Relaxed surfaces of YIrO4 (P2/c)

Miller indices refer to the conventional cell with roughly a = 4.8 Å, b = 5.8 Å, c = 5.2 Å, beta = 93.0°. A slab's termination, or an adsorbate's site, needn't be the most stable one. Unless it was free, the lattice is the bulk crystal's, which may come from another functional.

A (11-1) slab (12 Ir, 48 O and 12 Y atoms), relaxed in RPBE:
72
Lattice="7.0355 0 0 0.9048 13.8834 0 0 0 23.9599" pbc="T T F"
O 5.098 3.012 7.765
O 2.033 9.953 7.765
O 2.171 3.088 8.012
O 6.142 10.029 8.012
O 0.519 0.761 8.07
O 4.489 7.703 8.07
O 3.277 0.111 8.423
O 7.247 7.053 8.423
O 2.71 5.542 8.496
O 6.68 12.484 8.496
Y 5.336 0.974 8.659
Ir 3.816 4.046 8.723
Y 2.27 7.916 8.659
Ir 0.75 10.988 8.723
Y 0.479 4.815 8.946
Y 4.449 11.756 8.946
Ir 1.893 1.475 9.081
Ir 5.863 8.417 9.081
O 5.361 4.91 9.566
O 2.295 11.851 9.566
O 3.643 2.411 9.854
O 7.613 9.353 9.854
O 0.575 2.708 10.029
O 4.545 9.65 10.029
O 5.681 0.629 10.842
O 2.615 7.57 10.842
O 1.629 0.679 10.877
O 5.599 7.62 10.877
O 0.732 5.395 11.057
O 4.702 12.337 11.057
Ir 7.122 1.769 11.703
Ir 4.057 8.711 11.703
O 3.422 4.856 11.806
Y 5.619 5.422 11.765
O 7.392 11.798 11.806
Y 2.554 12.363 11.765
Y 3.577 2.57 12.195
O 5.774 3.136 12.154
Y 7.547 9.512 12.195
O 2.709 10.078 12.154
Ir 2.074 6.223 12.257
Ir 6.044 13.165 12.257
O 1.429 2.597 12.903
O 5.399 9.539 12.903
O 3.597 0.372 13.083
O 6.581 0.421 13.118
O 0.531 7.313 13.083
O 3.515 7.363 13.118
O 1.586 5.284 13.931
O 5.556 12.225 13.931
O 5.553 5.581 14.106
O 2.488 12.522 14.106
O 3.835 3.082 14.394
O 0.77 10.024 14.394
Ir 7.303 6.517 14.879
Ir 4.238 13.458 14.879
Y 1.681 3.177 15.014
Y 5.651 10.119 15.014
Ir 5.38 3.946 15.237
Ir 2.315 10.887 15.237
Y 6.926 0.076 15.301
Y 3.86 7.017 15.301
O 1.949 0.939 15.537
O 6.486 2.45 15.464
O 5.919 7.881 15.537
O 3.421 9.391 15.464
O 4.707 0.289 15.889
O 7.024 4.904 15.947
O 1.642 7.231 15.889
O 3.959 11.846 15.947
O 4.098 4.98 16.195
O 1.032 11.922 16.195

A (11-1) slab with H added as an adsorbate (1 H, 12 Ir, 48 O and 12 Y atoms), relaxed in RPBE with the first 36 atoms held:
73
Lattice="7.0355 0 0 0.9048 13.8834 0 0 0 23.9599" pbc="T T F"
O 5.098 3.012 6.515
O 2.033 9.953 6.515
O 0.519 0.761 6.82
O 2.171 3.088 6.762
O 4.489 7.703 6.82
O 6.142 10.029 6.762
O 3.277 0.111 7.173
O 2.71 5.542 7.246
O 7.247 7.053 7.173
O 6.68 12.484 7.246
Y 5.336 0.974 7.409
Y 2.27 7.916 7.409
Ir 3.816 4.046 7.473
Ir 0.75 10.988 7.473
Y 0.479 4.815 7.696
Y 4.449 11.756 7.696
Ir 1.893 1.475 7.831
Ir 5.863 8.417 7.831
O 5.361 4.91 8.316
O 2.295 11.851 8.316
O 3.643 2.411 8.604
O 7.613 9.353 8.604
O 0.575 2.708 8.779
O 4.545 9.65 8.779
O 5.681 0.629 9.592
O 1.629 0.679 9.627
O 2.615 7.57 9.592
O 5.599 7.62 9.627
O 0.732 5.395 9.807
O 4.702 12.337 9.807
Ir 7.122 1.769 10.453
Y 5.619 5.422 10.515
Ir 4.057 8.711 10.453
Y 2.554 12.363 10.515
O 3.422 4.856 10.556
O 7.392 11.798 10.556
O 5.777 3.142 10.916
Y 7.541 9.512 10.931
O 2.709 10.075 10.906
Y 3.597 2.554 10.961
Ir 2.078 6.224 11.002
Ir 6.035 13.167 11.019
O 1.436 2.59 11.652
O 5.398 9.541 11.658
O 3.639 0.38 11.831
O 0.531 7.313 11.827
O 6.585 0.41 11.86
O 3.513 7.366 11.868
O 1.581 5.278 12.673
O 5.568 12.233 12.704
O 2.449 12.498 12.844
O 5.543 5.593 12.861
O 0.779 9.988 13.139
O 3.828 3.049 13.191
Ir 7.309 6.521 13.623
Ir 4.123 13.398 13.626
Y 1.645 3.207 13.734
Y 5.671 10.117 13.767
Y 6.946 0.022 14.021
Ir 5.388 3.948 13.997
Ir 2.323 10.823 13.985
Y 3.878 7.01 14.05
O 6.485 2.43 14.236
O 1.955 0.924 14.269
O 5.934 7.884 14.292
O 3.447 9.363 14.258
O 1.652 7.218 14.636
O 4.75 0.272 14.731
O 7.031 4.902 14.692
O 3.95 11.829 14.719
H 4.5 1.187 14.944
O 1.036 11.894 14.929
O 4.106 4.987 14.956

A (11-1) slab with H added as an adsorbate (1 H, 12 Ir, 48 O and 12 Y atoms), relaxed in RPBE with the first 36 atoms held:
73
Lattice="7.0355 0 0 0.9048 13.8834 0 0 0 23.9599" pbc="T T F"
O 5.098 3.012 6.515
O 2.033 9.953 6.515
O 0.519 0.761 6.82
O 2.171 3.088 6.762
O 4.489 7.703 6.82
O 6.142 10.029 6.762
O 3.277 0.111 7.173
O 2.71 5.542 7.246
O 7.247 7.053 7.173
O 6.68 12.484 7.246
Y 5.336 0.974 7.409
Y 2.27 7.916 7.409
Ir 3.816 4.046 7.473
Ir 0.75 10.988 7.473
Y 0.479 4.815 7.696
Y 4.449 11.756 7.696
Ir 1.893 1.475 7.831
Ir 5.863 8.417 7.831
O 5.361 4.91 8.316
O 2.295 11.851 8.316
O 3.643 2.411 8.604
O 7.613 9.353 8.604
O 0.575 2.708 8.779
O 4.545 9.65 8.779
O 5.681 0.629 9.592
O 1.629 0.679 9.627
O 2.615 7.57 9.592
O 5.599 7.62 9.627
O 0.732 5.395 9.807
O 4.702 12.337 9.807
Ir 7.122 1.769 10.453
Y 5.619 5.422 10.515
Ir 4.057 8.711 10.453
Y 2.554 12.363 10.515
O 3.422 4.856 10.556
O 7.392 11.798 10.556
O 5.77 3.132 10.911
O 2.705 10.079 10.913
Y 3.573 2.554 10.958
Ir 2.075 6.234 10.999
Y 7.549 9.522 10.954
Ir 6.058 13.166 10.993
O 1.431 2.57 11.699
O 5.395 9.528 11.654
O 0.518 7.322 11.833
O 3.646 0.37 11.853
O 6.609 0.398 11.87
O 3.51 7.369 11.869
O 1.588 5.309 12.689
O 5.588 12.178 12.661
O 5.518 5.556 12.859
O 2.546 12.533 12.883
O 3.819 3.018 13.156
O 0.741 10.063 13.169
Ir 7.264 6.526 13.628
Ir 4.332 13.359 13.618
Y 1.669 3.343 13.733
Y 5.611 10.063 13.771
Y 6.876 0.071 14.039
Ir 5.366 3.918 13.985
Y 3.803 6.966 14.048
Ir 2.321 10.872 14.006
O 6.548 2.439 14.198
O 3.355 9.337 14.218
O 5.863 7.849 14.301
O 2.041 0.888 14.578
O 4.785 0.151 14.713
O 6.988 4.912 14.706
O 1.599 7.228 14.657
O 4.023 11.738 14.708
O 3.992 4.912 14.906
O 1.124 11.969 14.992
H 2.396 0.894 15.485

A (11-1) slab with CH3 added as an adsorbate (1 C, 3 H, 12 Ir, 48 O and 12 Y atoms), relaxed in RPBE with the first 36 atoms held:
76
Lattice="7.0355 0 0 0.9048 13.8834 0 0 0 23.9599" pbc="T T F"
O 5.098 3.012 6.515
O 2.033 9.953 6.515
O 0.519 0.761 6.82
O 2.171 3.088 6.762
O 4.489 7.703 6.82
O 6.142 10.029 6.762
O 3.277 0.111 7.173
O 2.71 5.542 7.246
O 7.247 7.053 7.173
O 6.68 12.484 7.246
Y 5.336 0.974 7.409
Y 2.27 7.916 7.409
Ir 3.816 4.046 7.473
Ir 0.75 10.988 7.473
Y 0.479 4.815 7.696
Y 4.449 11.756 7.696
Ir 1.893 1.475 7.831
Ir 5.863 8.417 7.831
O 5.361 4.91 8.316
O 2.295 11.851 8.316
O 3.643 2.411 8.604
O 7.613 9.353 8.604
O 0.575 2.708 8.779
O 4.545 9.65 8.779
O 5.681 0.629 9.592
O 1.629 0.679 9.627
O 2.615 7.57 9.592
O 5.599 7.62 9.627
O 0.732 5.395 9.807
O 4.702 12.337 9.807
Ir 7.122 1.769 10.453
Y 5.619 5.422 10.515
Ir 4.057 8.711 10.453
Y 2.554 12.363 10.515
O 3.422 4.856 10.556
O 7.392 11.798 10.556
O 5.779 3.143 10.917
Y 7.544 9.513 10.93
O 2.709 10.076 10.912
Y 3.599 2.544 10.954
Ir 2.08 6.223 11.002
Ir 6.035 13.168 11.025
O 1.439 2.584 11.649
O 5.401 9.543 11.654
O 0.538 7.313 11.835
O 3.67 0.398 11.864
O 6.592 0.406 11.856
O 3.522 7.361 11.867
O 1.589 5.277 12.674
O 5.594 12.242 12.726
O 2.484 12.506 12.843
O 5.549 5.58 12.859
O 0.776 10.005 13.142
O 3.824 3.075 13.165
Ir 7.312 6.511 13.628
Y 1.651 3.203 13.729
Ir 4.145 13.396 13.669
Y 5.663 10.109 13.756
Y 6.954 0.023 14.005
Ir 5.387 3.93 13.98
Y 3.88 6.993 14.049
Ir 2.331 10.824 13.979
O 6.494 2.427 14.204
O 1.957 0.918 14.293
O 5.933 7.875 14.291
O 3.442 9.354 14.254
O 1.657 7.207 14.642
O 7.038 4.886 14.69
O 3.966 11.812 14.732
O 4.805 0.172 14.83
O 1.082 11.91 14.949
O 4.126 4.972 14.964
C 4.487 0.532 16.18
H 3.841 1.421 16.216
H 5.425 0.767 16.71
H 4.895 13.584 16.704
